Relaxed structures: GaN/In0.25Al0.125Ga0.625N on In0.25Al0.125Ga0.625N(10−10)

Each layer is strained to the substrate's lattice, and an alloy is one quasirandom cell.

Bulk GaN, strained in its (10-10) plane (GaN), relaxed in r2SCAN+rVV10:
{"group": "P2_1", "cell": {"a": 3.168, "b": 5.288, "c": 3.168, "beta": 118.04}, "sites": [["Ga", "2a", 0.3326, 0.7498, 0.6677], ["N", "2a", 0.3292, 0.3752, 0.6705]]}

Bulk In0.25Al0.125Ga0.625N, strained in its (10-10) plane (2 Al, 10 Ga, 4 In and 16 N atoms), relaxed in r2SCAN+rVV10:
32
Lattice="10.576 0 0 0 6.524 0 0 -3.262 5.6509" pbc="T T T"
N 0.563 1.612 0.841
N 0.503 4.91 0.821
Ga 4.002 1.645 0.941
Ga 9.22 1.615 0.938
Ga 4.049 4.885 0.913
N 6.03 4.895 0.888
Ga 9.156 4.897 0.917
N 5.944 1.637 1.045
N 3.408 3.281 1.766
In 1.349 -0.018 1.879
N 3.493 -0.011 1.921
Ga 6.577 0.015 1.909
N 8.563 -0.001 1.9
In 1.285 3.276 1.86
Ga 6.642 3.253 1.883
N 8.616 3.252 1.886
N 6.086 3.132 3.734
Al 3.961 0.023 3.791
Ga 9.248 0.01 3.773
N 5.865 0.145 3.753
In 3.963 3.248 3.791
Ga 9.246 3.234 3.784
N 0.615 0.007 3.862
N 0.648 3.252 3.879
Ga 1.277 -1.612 4.725
In 6.627 -1.6 4.699
N 8.735 -1.635 4.695
N 3.284 -1.493 4.747
Ga 1.28 1.61 4.73
Al 6.626 1.62 4.69
N 8.527 1.61 4.692
N 3.252 1.499 4.761

A superlattice of the two layers (4 Al, 52 Ga, 8 In and 64 N atoms), relaxed in r2SCAN:
128
Lattice="10.576 0 0 0 6.524 0 0 0 22.1676" pbc="T T T"
N 5.966 4.889 0.818
Ga 9.287 1.629 0.9
Ga 3.922 1.66 0.926
N 0.632 4.887 0.945
Ga 3.967 4.862 0.886
Ga 9.231 4.885 0.87
N 0.68 1.634 0.962
N 5.881 1.632 1.039
Ga 1.312 3.272 1.828
N 3.287 3.278 1.822
Ga 6.595 3.279 1.814
N 8.578 3.256 1.77
Ga 1.314 6.511 1.81
N 3.295 6.507 1.76
Ga 6.592 6.503 1.803
N 8.579 6.522 1.763
Ga 3.957 3.266 3.644
Ga 9.237 3.261 3.62
N 0.646 6.521 3.64
Ga 3.955 6.518 3.615
N 5.936 6.507 3.645
Ga 9.239 6.52 3.613
N 0.64 3.262 3.651
N 5.938 3.277 3.653
Ga 1.308 1.628 4.513
N 3.293 1.625 4.505
Ga 6.595 1.628 4.518
N 8.576 1.627 4.5
Ga 1.306 4.893 4.519
N 3.288 4.897 4.514
Ga 6.6 4.893 4.542
N 8.578 4.892 4.505
N 0.643 1.631 6.342
Ga 3.955 1.63 6.348
Ga 9.237 1.63 6.345
N 0.643 4.891 6.346
Ga 9.239 4.891 6.348
N 5.936 1.63 6.364
Ga 3.953 4.893 6.353
N 5.933 4.892 6.376
N 3.289 0 7.226
Ga 1.308 3.261 7.216
N 3.292 3.261 7.238
N 8.575 3.261 7.236
Ga 1.307 6.523 7.211
N 8.575 6.523 7.232
Ga 6.593 3.262 7.258
Ga 6.596 6.522 7.254
N 0.65 3.263 9.04
N 0.644 6.522 9.028
Ga 3.951 0 9.063
Ga 3.946 3.263 9.089
N 5.926 3.266 9.101
Ga 9.243 3.263 9.08
N 5.929 6.52 9.094
Ga 9.242 6.522 9.074
Ga 1.299 1.624 9.907
Ga 1.3 4.9 9.912
N 3.292 1.615 9.969
Ga 6.603 1.629 9.96
N 8.567 1.629 9.958
N 3.297 4.91 9.976
Ga 6.601 4.896 9.988
N 8.564 4.894 9.966
N 0.536 1.609 11.664
N 0.534 4.916 11.67
Ga 4.043 1.613 11.788
N 6.004 1.632 11.806
Ga 9.188 1.617 11.815
Ga 4.047 4.914 11.802
Ga 9.184 4.906 11.826
N 6.013 4.897 11.865
N 3.419 3.262 12.587
In 1.354 0.002 12.735
Ga 6.655 3.235 12.742
In 1.29 3.261 12.701
N 3.499 0.005 12.813
Ga 6.594 0.033 12.778
N 8.578 0.003 12.793
N 8.631 3.258 12.773
N 5.879 0.158 14.617
N 6.091 3.116 14.59
In 3.966 3.246 14.628
N 0.632 0.011 14.729
Al 3.975 0.03 14.664
Ga 9.264 0.016 14.654
Ga 9.267 3.235 14.658
N 0.672 3.252 14.738
In 6.637 4.919 15.54
N 3.268 1.505 15.626
Ga 1.3 1.612 15.606
Al 6.641 1.621 15.559
N 8.545 1.616 15.567
Ga 1.297 4.915 15.592
N 8.748 4.89 15.564
N 3.303 5.028 15.603
N 0.53 1.648 17.356
Ga 4.061 1.624 17.425
N 6.043 1.634 17.398
Ga 9.181 1.637 17.434
N 0.587 4.877 17.369
Ga 4.015 4.908 17.448
Ga 9.24 4.88 17.449
N 5.96 4.9 17.544
N 3.422 0.018 18.282
In 1.299 0.013 18.412
In 1.362 3.249 18.424
N 3.506 3.253 18.421
Ga 6.594 3.276 18.406
N 8.581 3.263 18.404
Ga 6.657 6.517 18.384
N 8.635 6.516 18.395
N 5.887 3.398 20.246
N 6.109 6.402 20.236
Al 3.982 3.283 20.277
Ga 9.257 3.274 20.27
In 3.984 6.512 20.309
Ga 9.257 6.498 20.289
N 0.621 3.27 20.418
N 0.66 6.514 20.45
N 8.76 1.631 21.194
In 6.64 1.664 21.224
N 3.293 1.784 21.232
N 3.26 4.744 21.235
Al 6.634 4.878 21.175
N 8.551 4.873 21.188
Ga 1.3 1.657 21.288
Ga 1.304 4.866 21.292
